Relaxed surfaces of BeGa4S7 (Imm2)

Miller indices refer to the conventional cell with roughly a = 3.6 Å, b = 24.8 Å, c = 5.3 Å. A slab's termination, or an adsorbate's site, needn't be the most stable one. Unless it was free, the lattice is the bulk crystal's, which may come from another functional.

A (010) slab (1 Be, 4 Ga and 7 S atoms), relaxed in r2SCAN:
12
Lattice="3.6418 0 0 0 5.2186 0 0 0 24.9434" pbc="T T F"
S 0 3.779 6.303
Ga 1.821 2.956 7.248
S 1.821 1.378 8.788
Ga 1.821 2.637 10.585
S 0 4.041 10.709
S 1.821 1.176 12.472
Be 0 5.14 12.472
S 0 4.041 14.234
Ga 1.821 2.637 14.359
S 1.821 1.378 16.155
Ga 1.821 2.956 17.695
S 0 3.779 18.64

A (172) slab (6 Be, 24 Ga and 42 S atoms), relaxed in r2SCAN with the first 24 atoms held:
72
Lattice="8.9602 0 0 -3.0789 14.8819 0 0 0 23.3474" pbc="T T F"
S 2.184 0.039 10.647
Be 8.933 0.019 10.682
S 5.214 4.197 10.706
Ga -0.029 6.27 10.669
Ga -0.04 12.684 10.736
S 8.289 1.994 10.781
Ga 5.999 2.144 10.788
S 2.278 6.301 10.796
S -0.722 8.472 10.822
Ga 5.931 8.598 10.785
S 5.175 10.665 10.757
S 2.249 12.765 10.862
S 2.254 3.139 12.544
Ga 5.97 5.212 12.508
Be 2.894 13.843 12.52
S 5.104 13.863 12.485
S 5.328 0.936 12.62
Ga 3.039 1.086 12.626
S -0.682 5.243 12.634
Ga 2.97 7.54 12.623
S 2.214 9.607 12.596
Ga 5.96 11.626 12.574
S 5.278 7.414 12.66
S -0.711 11.707 12.701
S 4.704 10.046 6.042
S 5.092 3.637 6.389
S 8.03 2.173 7.031
S 2.459 6.23 6.951
S -0.832 8.671 6.953
S 2.391 12.793 6.98
S 2.274 0.11 7.069
Ga 5.995 8.817 7.298
Be 5.99 2.246 7.413
Ga 3.31 4.26 7.444
Ga 3.102 10.762 7.351
Ga 0.205 0.311 7.562
Be 2.861 1.027 8.788
S -0.736 5.328 8.798
Ga 2.91 7.317 8.823
S -0.735 11.776 8.848
S 5.097 1.056 8.853
S 5.237 7.425 8.919
Ga -0.175 9.643 8.875
Ga 2.902 13.751 8.926
S 2.281 3.035 9.031
Ga -0.018 3.265 8.952
S 2.189 9.5 8.964
S 5.208 13.757 9.043
S 2.187 12.811 14.245
Ga 3.037 4.085 14.423
S 5.357 4.153 14.448
Ga 3.004 10.55 14.447
Be -0.041 12.814 14.377
S 2.365 6.363 14.503
Ga 0.087 6.453 14.516
S 5.315 10.552 14.484
S -0.678 14.803 14.482
Ga -2.947 14.872 14.495
S 7.947 1.878 14.673
S -1.015 8.372 14.681
Ga 0.321 3.208 15.738
Ga 0.221 9.822 15.71
Be 6.201 11.867 15.72
S -0.766 11.829 16.1
Ga 6.008 5.586 16.152
Ga 3.033 13.919 16.197
S -0.635 5.201 16.32
S 5.328 13.597 16.29
S 2.394 3.175 16.364
S 2.287 9.822 16.422
S 4.936 6.904 17.27
S 4.895 0.143 17.388
